Relaxed structures from a DFT study of In on Mo's site at the 1/2⟨111⟩ 71° mixed dislocation in Mo (Im-3m)

They can include metastable forms and reference structures, such as a clean host or a free molecule. Learned potentials proposed many of the starting structures, and made any amorphous part.

The defect in the dipole's cell (InMo608), relaxed in PBEsol with the first 420 atoms held:
609
Lattice="37.2058 0 -0.4518 1.2365 31.0146 0.4354 0 0 8.1315" pbc="T T T"
Mo 36.503 13.11 -0.17
Mo 28.993 4.07 -0.117
Mo 36.82 4.25 -0.085
Mo 21.181 4.267 -0.144
Mo 25.13 6.333 -0.12
Mo 32.86 6.316 -0.112
Mo 17.371 6.608 -0.111
Mo 28.992 8.49 -0.117
Mo 36.648 8.634 -0.127
Mo 21.357 8.67 -0.1
Mo 32.789 10.741 -0.128
Mo 25.204 10.775 -0.101
Mo 28.992 12.929 -0.115
Mo 21.506 13.174 -0.055
Mo 13.905 9.036 0.001
Mo 17.725 11.089 -0.047
Mo 14.124 13.567 0.037
Mo 17.855 15.637 0.018
Mo 10.41 11.468 0.111
Mo 10.399 15.875 0.106
Mo 6.924 9.01 0.228
Mo 6.688 13.537 0.182
Mo 2.95 15.581 0.2
Mo 3.434 6.584 0.337
Mo 3.089 11.046 0.273
Mo 3.693 2.279 0.429
Mo 7.634 4.643 0.438
Mo 38.205 30.953 0.424
Mo 7.77 0.3 0.521
Mo 15.705 0.194 0.643
Mo 11.747 2.535 0.604
Mo 19.779 2.158 0.719
Mo 15.888 4.507 0.737
Mo 11.963 6.821 0.708
Mo 35.222 15.301 0.719
Mo 35.569 2.031 0.842
Mo 31.592 4.093 0.797
Mo 23.794 4.17 0.767
Mo 27.705 6.286 0.785
Mo 35.445 6.386 0.794
Mo 19.969 6.503 0.786
Mo 31.546 8.502 0.784
Mo 23.896 8.584 0.795
Mo 16.336 8.886 0.841
Mo 27.727 10.72 0.792
Mo 35.31 10.815 0.764
Mo 20.198 10.967 0.831
Mo 31.505 12.939 0.774
Mo 23.987 13.062 0.827
Mo 16.582 13.432 0.902
Mo 20.321 15.509 0.894
Mo 5.072 28.987 0.946
Mo 9.275 9.206 1.041
Mo 12.848 11.391 0.952
Mo 9.16 13.642 1.036
Mo 12.898 15.846 0.98
Mo 16.654 17.957 0.961
Mo 9.136 18.08 1.014
Mo 5.331 20.204 1.024
Mo 12.914 20.298 0.997
Mo 16.745 22.435 0.993
Mo 9.094 22.517 1.004
Mo 5.196 24.632 0.994
Mo 12.935 24.733 1.003
Mo 16.847 26.849 1.021
Mo 9.049 26.926 0.991
Mo 12.955 29.146 1.013
Mo 5.542 11.198 1.137
Mo 5.418 15.718 1.07
Mo 1.664 17.777 1.082
Mo 6.079 6.699 1.244
Mo 1.978 8.735 1.219
Mo 1.771 13.242 1.159
Mo 2.253 4.361 1.279
Mo 2.436 0.066 1.365
Mo 6.379 2.417 1.367
Mo 10.411 0.344 1.469
Mo 10.405 4.759 1.465
Mo 18.37 0.067 1.57
Mo 14.434 2.425 1.569
Mo 37.691 15.438 1.589
Mo 26.396 4.1 1.68
Mo 34.199 4.157 1.712
Mo 18.549 4.379 1.656
Mo 30.28 6.28 1.691
Mo 22.553 6.41 1.687
Mo 14.726 6.717 1.691
Mo 26.442 8.519 1.693
Mo 34.1 8.553 1.686
Mo 18.83 8.77 1.719
Mo 30.258 10.707 1.687
Mo 22.694 10.862 1.719
Mo 26.483 12.975 1.71
Mo 34.012 13.005 1.66
Mo 15.277 11.234 1.798
Mo 19.039 13.299 1.776
Mo 19.135 17.845 1.843
Mo 11.562 9.219 1.891
Mo 11.65 13.653 1.893
Mo 7.902 15.827 1.942
Mo 15.384 15.757 1.855
Mo 11.649 18.09 1.903
Mo 15.437 20.244 1.889
Mo 7.852 20.278 1.916
Mo 3.993 22.384 1.915
Mo 11.648 22.529 1.905
Mo 7.78 24.703 1.9
Mo 15.511 24.686 1.909
Mo 3.821 26.769 1.873
Mo 11.648 26.949 1.905
Mo 7.714 29.086 1.871
Mo 15.577 29.082 1.937
Mo 7.973 11.368 1.982
Mo 4.231 13.387 2.03
Mo 4.138 17.908 1.959
Mo 0.83 6.478 2.149
Mo 4.482 8.855 2.097
Mo 0.609 10.919 2.105
Mo 1.02 2.149 2.216
Mo 4.919 4.491 2.198
Mo 8.834 6.815 2.218
Mo 5.109 0.192 2.293
Mo 9.07 2.532 2.331
Mo 13.05 0.301 2.416
Mo 17.114 2.289 2.507
Mo 13.177 4.653 2.495
Mo 36.503 13.11 2.54
Mo 28.993 4.07 2.593
Mo 36.82 4.25 2.625
Mo 21.181 4.267 2.567
Mo 25.13 6.333 2.59
Mo 32.86 6.316 2.599
Mo 17.371 6.608 2.6
Mo 28.992 8.49 2.594
Mo 36.648 8.634 2.584
Mo 21.357 8.67 2.61
Mo 32.789 10.741 2.583
Mo 25.204 10.775 2.61
Mo 28.992 12.929 2.596
Mo 13.905 9.036 2.712
Mo 17.725 11.089 2.663
Mo 21.506 13.174 2.656
Mo 14.124 13.567 2.748
Mo 17.855 15.637 2.729
Mo 2.414 28.87 2.735
Mo 10.41 11.467 2.822
Mo 10.399 15.875 2.816
Mo 6.629 18.014 2.839
Mo 14.158 18.044 2.789
Mo 2.826 20.1 2.846
Mo 17.947 20.157 2.78
Mo 10.383 20.311 2.812
Mo 6.541 22.465 2.813
Mo 14.199 22.5 2.805
Mo 2.604 24.541 2.802
Mo 10.36 24.739 2.807
Mo 6.441 26.862 2.786
Mo 14.244 26.919 2.819
Mo 10.339 29.147 2.796
Mo 6.924 9.01 2.939
Mo 6.688 13.537 2.893
Mo 2.95 15.581 2.911
Mo 18.212 28.98 2.86
Mo 3.434 6.584 3.047
Mo 3.089 11.046 2.983
Mo 3.693 2.279 3.139
Mo 7.634 4.643 3.148
Mo 38.205 30.953 3.135
Mo 7.77 0.3 3.232
Mo 11.747 2.535 3.315
Mo 15.705 0.194 3.353
Mo 19.779 2.158 3.43
Mo 15.888 4.507 3.448
Mo 11.963 6.821 3.419
Mo 35.222 15.301 3.429
Mo 31.592 4.093 3.508
Mo 23.794 4.17 3.477
Mo 27.705 6.286 3.495
Mo 35.445 6.386 3.505
Mo 19.969 6.503 3.497
Mo 31.546 8.502 3.495
Mo 23.896 8.584 3.505
Mo 27.727 10.72 3.502
Mo 35.31 10.815 3.475
Mo 20.198 10.967 3.542
Mo 31.505 12.939 3.485
Mo 23.987 13.062 3.537
Mo 35.569 2.031 3.553
Mo 16.336 8.886 3.552
Mo 16.582 13.432 3.612
Mo 20.321 15.509 3.605
Mo 12.848 11.391 3.662
Mo 9.16 13.642 3.746
Mo 12.898 15.846 3.691
Mo 16.654 17.957 3.672
Mo 9.136 18.08 3.725
Mo 5.331 20.204 3.735
Mo 12.914 20.298 3.707
Mo 16.745 22.435 3.704
Mo 9.094 22.517 3.714
Mo 5.196 24.632 3.704
Mo 12.935 24.733 3.714
Mo 16.847 26.849 3.732
Mo 9.049 26.926 3.701
Mo 5.072 28.987 3.657
Mo 12.955 29.146 3.724
Mo 9.274 9.205 3.752
Mo 5.542 11.198 3.848
Mo 5.418 15.718 3.78
Mo 1.664 17.777 3.792
Mo 1.978 8.735 3.929
Mo 1.771 13.242 3.869
Mo 2.253 4.361 3.99
Mo 6.079 6.699 3.954
Mo 2.436 0.066 4.075
Mo 6.379 2.417 4.078
Mo 10.411 0.344 4.179
Mo 10.405 4.759 4.176
Mo 18.37 0.067 4.28
Mo 14.434 2.425 4.279
Mo 37.691 15.438 4.299
Mo 26.396 4.1 4.39
Mo 34.199 4.157 4.423
Mo 18.549 4.379 4.367
Mo 30.28 6.28 4.402
Mo 22.553 6.41 4.398
Mo 14.726 6.717 4.402
Mo 26.442 8.519 4.404
Mo 34.1 8.553 4.396
Mo 18.83 8.77 4.429
Mo 30.258 10.707 4.397
Mo 22.694 10.862 4.429
Mo 26.483 12.975 4.42
Mo 34.012 13.005 4.37
Mo 15.277 11.234 4.509
Mo 19.039 13.299 4.487
Mo 11.562 9.219 4.602
Mo 11.65 13.653 4.603
Mo 15.384 15.757 4.565
Mo 19.135 17.845 4.553
Mo 11.649 18.09 4.613
Mo 15.437 20.244 4.6
Mo 7.852 20.278 4.627
Mo 3.993 22.384 4.626
Mo 11.648 22.529 4.616
Mo 7.78 24.703 4.61
Mo 15.511 24.686 4.619
Mo 3.821 26.769 4.584
Mo 11.648 26.949 4.616
Mo 7.714 29.086 4.581
Mo 15.577 29.082 4.647
Mo 7.973 11.368 4.693
Mo 4.231 13.387 4.741
Mo 7.902 15.827 4.653
Mo 4.138 17.908 4.669
Mo 4.482 8.855 4.808
Mo 0.609 10.919 4.816
Mo 1.02 2.149 4.926
Mo 4.919 4.491 4.909
Mo 0.83 6.478 4.86
Mo 8.834 6.815 4.928
Mo 5.109 0.192 5.004
Mo 9.07 2.532 5.041
Mo 13.05 0.301 5.126
Mo 17.114 2.289 5.218
Mo 13.177 4.653 5.205
Mo 28.993 4.07 5.304
Mo 36.82 4.25 5.336
Mo 21.181 4.267 5.277
Mo 25.13 6.333 5.301
Mo 32.86 6.316 5.309
Mo 17.371 6.608 5.31
Mo 28.992 8.49 5.304
Mo 36.648 8.634 5.294
Mo 21.357 8.67 5.321
Mo 32.788 10.741 5.293
Mo 25.204 10.775 5.32
Mo 28.992 12.929 5.307
Mo 36.503 13.11 5.251
Mo 13.905 9.036 5.422
Mo 17.725 11.089 5.374
Mo 21.506 13.174 5.366
Mo 17.855 15.637 5.439
Mo 2.414 28.87 5.445
Mo 10.41 11.467 5.532
Mo 14.124 13.567 5.459
Mo 10.399 15.875 5.527
Mo 14.158 18.044 5.5
Mo 17.947 20.157 5.49
Mo 10.383 20.311 5.522
Mo 6.541 22.465 5.524
Mo 14.199 22.5 5.516
Mo 2.604 24.541 5.512
Mo 10.36 24.739 5.518
Mo 6.441 26.862 5.497
Mo 14.244 26.919 5.529
Mo 10.339 29.147 5.507
Mo 6.924 9.01 5.649
Mo 6.688 13.537 5.603
Mo 2.95 15.581 5.621
Mo 6.629 18.014 5.55
Mo 2.826 20.1 5.556
Mo 18.212 28.98 5.57
Mo 3.089 11.046 5.694
Mo 3.693 2.279 5.85
Mo 3.434 6.584 5.758
Mo 38.205 30.953 5.845
Mo 7.77 0.3 5.942
Mo 7.634 4.642 5.859
Mo 11.747 2.535 6.025
Mo 15.705 0.194 6.064
Mo 19.779 2.158 6.14
Mo 11.963 6.821 6.129
Mo 35.222 15.301 6.14
Mo 31.592 4.093 6.218
Mo 23.794 4.17 6.188
Mo 15.888 4.507 6.158
Mo 27.705 6.286 6.206
Mo 35.445 6.386 6.215
Mo 19.969 6.503 6.207
Mo 31.546 8.502 6.205
Mo 23.896 8.584 6.216
Mo 27.727 10.72 6.213
Mo 35.31 10.815 6.185
Mo 31.505 12.939 6.195
Mo 23.987 13.062 6.248
Mo 35.569 2.031 6.263
Mo 16.336 8.886 6.262
Mo 20.198 10.967 6.252
Mo 16.582 13.432 6.323
Mo 20.321 15.509 6.315
Mo 12.848 11.39 6.373
Mo 12.898 15.846 6.401
Mo 16.654 17.957 6.382
Mo 9.136 18.08 6.435
Mo 5.331 20.204 6.445
Mo 12.914 20.298 6.418
Mo 16.745 22.435 6.415
Mo 9.094 22.517 6.425
Mo 5.196 24.632 6.415
Mo 12.935 24.733 6.424
Mo 16.847 26.849 6.442
Mo 9.049 26.926 6.412
Mo 5.072 28.987 6.367
Mo 12.955 29.146 6.434
Mo 9.274 9.206 6.463
Mo 9.16 13.642 6.457
Mo 5.418 15.718 6.491
Mo 1.664 17.777 6.503
Mo 1.978 8.735 6.64
Mo 5.542 11.198 6.558
Mo 1.771 13.242 6.58
Mo 2.253 4.361 6.7
Mo 6.079 6.699 6.665
Mo 2.436 0.066 6.786
Mo 6.379 2.417 6.789
Mo 10.411 0.344 6.89
Mo 10.405 4.758 6.887
Mo 18.37 0.067 6.991
Mo 14.434 2.425 6.99
Mo 37.691 15.438 7.009
Mo 26.396 4.1 7.101
Mo 34.199 4.157 7.134
Mo 18.549 4.379 7.078
Mo 30.28 6.28 7.113
Mo 22.553 6.41 7.109
Mo 14.726 6.717 7.113
Mo 26.442 8.519 7.115
Mo 34.1 8.553 7.107
Mo 18.83 8.77 7.14
Mo 30.258 10.707 7.108
Mo 22.694 10.862 7.14
Mo 26.483 12.975 7.131
Mo 34.012 13.005 7.081
Mo 15.277 11.234 7.22
Mo 19.039 13.299 7.198
Mo 11.562 9.219 7.313
Mo 11.65 13.653 7.314
Mo 15.384 15.757 7.276
Mo 19.135 17.845 7.264
Mo 11.649 18.09 7.324
Mo 15.437 20.244 7.311
Mo 7.852 20.278 7.338
Mo 3.993 22.384 7.337
Mo 11.648 22.529 7.327
Mo 7.78 24.703 7.321
Mo 15.511 24.686 7.33
Mo 3.821 26.769 7.295
Mo 11.648 26.949 7.327
Mo 7.714 29.086 7.292
Mo 7.973 11.368 7.404
Mo 7.902 15.827 7.364
Mo 4.138 17.908 7.38
Mo 15.577 29.082 7.358
Mo 4.482 8.855 7.519
Mo 0.609 10.919 7.527
Mo 4.231 13.387 7.452
Mo 1.02 2.149 7.637
Mo 4.919 4.491 7.62
Mo 0.83 6.478 7.571
Mo 8.834 6.815 7.639
Mo 5.109 0.192 7.715
Mo 13.05 0.301 7.837
Mo 9.07 2.532 7.752
Mo 17.114 2.289 7.929
Mo 13.177 4.653 7.916
Mo 14.158 18.044 8.211
Mo 17.947 20.157 8.201
Mo 10.383 20.311 8.233
Mo 6.541 22.465 8.235
Mo 14.199 22.5 8.227
Mo 2.604 24.541 8.223
Mo 10.36 24.739 8.229
Mo 6.441 26.862 8.208
Mo 14.244 26.919 8.24
Mo 2.414 28.87 8.156
Mo 10.339 29.147 8.218
Mo 6.629 18.014 8.261
Mo 2.826 20.1 8.267
Mo 18.212 28.98 8.281
Mo 32.74 15.194 -0.155
Mo 25.064 1.935 -0.146
Mo 32.93 1.939 -0.079
Mo 25.255 15.256 -0.069
Mo 21.598 17.716 0.01
Mo 25.349 19.762 -0.017
Mo 21.803 22.247 0.07
Mo 25.881 24.281 0.098
Mo 22.095 26.639 0.137
Mo 26.212 28.588 0.226
Mo 22.274 30.95 0.222
Mo 30.35 26.366 0.297
Mo 30.234 30.678 0.328
Mo 34.276 28.616 0.427
Mo 34.59 24.322 0.541
Mo 35.093 19.825 0.647
Mo 31.48 17.378 0.748
Mo 31.346 21.823 0.726
Mo 27.685 1.875 0.778
Mo 27.742 15.166 0.806
Mo 27.782 19.609 0.823
Mo 24.055 17.579 0.885
Mo 24.285 22.117 0.945
Mo 20.438 20.051 0.957
Mo 1.457 22.282 1.021
Mo 20.672 24.517 1.002
Mo 1.188 26.659 0.961
In 28.882 24.188 1.139
Mo 24.754 26.506 1.059
Mo 20.863 28.861 1.072
Mo 28.903 28.492 1.201
Mo 24.938 30.822 1.152
Mo 32.877 30.728 1.272
Mo 33.046 26.399 1.364
Mo 36.955 28.745 1.362
Mo 37.549 19.973 1.513
Mo 33.705 22.014 1.544
Mo 37.213 24.435 1.451
Mo 22.428 2.039 1.641
Mo 33.951 17.488 1.602
Mo 30.302 1.875 1.705
Mo 30.243 15.142 1.68
Mo 26.512 17.441 1.745
Mo 30.223 19.55 1.674
Mo 22.783 15.378 1.767
Mo 22.907 19.922 1.833
Mo 26.702 21.96 1.775
Mo 19.281 22.35 1.889
Mo 23.26 24.406 1.909
Mo 19.46 26.753 1.933
Mo 23.531 28.727 1.997
Mo 27.435 26.412 2.072
Mo 27.593 30.713 2.09
Mo 31.596 28.509 2.187
Mo 35.537 30.833 2.209
Mo 31.905 24.21 2.309
Mo 35.736 26.535 2.303
Mo 36.155 22.165 2.397
Mo 36.409 17.633 2.468
Mo 32.659 19.658 2.509
Mo 25.065 1.937 2.564
Mo 32.928 1.937 2.631
Mo 32.739 15.195 2.555
Mo 25.255 15.257 2.641
Mo 28.991 17.358 2.599
Mo 29.05 21.789 2.602
Mo 21.598 17.717 2.721
Mo 25.357 19.781 2.694
Mo 21.802 22.247 2.781
Mo 25.91 24.296 2.821
Mo 18.088 24.61 2.813
Mo 22.093 26.639 2.848
Mo 26.205 28.597 2.941
Mo 22.272 30.952 2.931
Mo 30.234 30.678 3.04
Mo 30.262 26.271 3.054
Mo 34.274 28.616 3.14
Mo 34.576 24.326 3.252
Mo 35.092 19.826 3.357
Mo 31.346 21.83 3.441
Mo 27.685 1.873 3.49
Mo 27.743 15.167 3.516
Mo 31.482 17.376 3.458
Mo 27.784 19.604 3.537
Mo 24.053 17.578 3.594
Mo 20.439 20.051 3.668
Mo 24.287 22.122 3.66
Mo 1.456 22.282 3.731
Mo 20.668 24.517 3.715
Mo 1.188 26.658 3.671
Mo 24.751 26.504 3.776
Mo 20.865 28.86 3.783
Mo 28.676 24.205 3.917
Mo 28.909 28.484 3.915
Mo 24.936 30.825 3.865
Mo 32.879 30.731 3.984
Mo 33.037 26.398 4.078
Mo 36.955 28.744 4.072
Mo 37.549 19.974 4.224
Mo 37.213 24.434 4.162
Mo 33.952 17.487 4.312
Mo 33.704 22.016 4.256
Mo 30.301 1.879 4.414
Mo 22.431 2.035 4.351
Mo 30.243 15.142 4.39
Mo 30.226 19.548 4.377
Mo 22.784 15.378 4.478
Mo 26.51 17.438 4.453
Mo 22.907 19.923 4.541
Mo 26.709 21.967 4.489
Mo 19.28 22.349 4.599
Mo 23.271 24.408 4.614
Mo 19.459 26.754 4.643
Mo 23.53 28.73 4.706
Mo 27.462 26.372 4.753
Mo 27.592 30.714 4.8
Mo 31.579 28.488 4.887
Mo 35.541 30.834 4.917
Mo 31.867 24.207 5.007
Mo 35.735 26.533 5.011
Mo 36.156 22.165 5.107
Mo 36.409 17.634 5.178
Mo 32.658 19.661 5.22
Mo 25.065 1.937 5.277
Mo 32.927 1.935 5.343
Mo 32.739 15.194 5.266
Mo 28.992 17.354 5.31
Mo 29.05 21.738 5.3
Mo 25.254 15.255 5.351
Mo 21.598 17.716 5.432
Mo 25.354 19.769 5.402
Mo 21.8 22.249 5.492
Mo 25.903 24.292 5.535
Mo 18.088 24.61 5.524
Mo 22.094 26.636 5.56
Mo 22.27 30.951 5.644
Mo 26.22 28.576 5.659
Mo 30.268 26.262 5.754
Mo 34.275 28.618 5.85
Mo 30.236 30.676 5.751
Mo 34.578 24.323 5.966
Mo 35.093 19.824 6.068
Mo 27.686 1.872 6.199
Mo 27.742 15.167 6.226
Mo 31.482 17.375 6.169
Mo 27.777 19.595 6.244
Mo 31.343 21.837 6.159
Mo 24.053 17.576 6.304
Mo 20.439 20.051 6.378
Mo 24.287 22.118 6.363
Mo 1.458 22.282 6.441
Mo 20.668 24.516 6.424
Mo 1.188 26.658 6.382
Mo 28.691 24.143 6.451
Mo 24.756 26.509 6.481
Mo 20.863 28.859 6.493
Mo 28.898 28.486 6.616
Mo 24.939 30.821 6.573
Mo 32.882 30.734 6.688
Mo 33.047 26.391 6.776
Mo 36.955 28.744 6.781
Mo 37.549 19.974 6.934
Mo 37.215 24.435 6.871
Mo 33.952 17.487 7.024
Mo 33.708 22.015 6.964
Mo 30.302 1.878 7.127
Mo 22.429 2.037 7.062
Mo 30.243 15.142 7.101
Mo 30.225 19.537 7.088
Mo 22.783 15.378 7.189
Mo 26.512 17.436 7.165
Mo 26.695 21.948 7.189
Mo 22.906 19.92 7.253
Mo 19.281 22.35 7.311
Mo 23.275 24.41 7.33
Mo 19.46 26.753 7.355
Mo 23.532 28.727 7.417
Mo 27.499 26.324 7.468
Mo 27.593 30.713 7.511
Mo 31.597 28.509 7.598
Mo 35.54 30.834 7.63
Mo 31.876 24.214 7.717
Mo 35.737 26.535 7.723
Mo 36.158 22.164 7.817
Mo 36.409 17.634 7.888
Mo 32.656 19.665 7.93
Mo 28.99 17.356 8.023
Mo 29.03 21.74 7.996
Mo 18.087 24.61 8.234
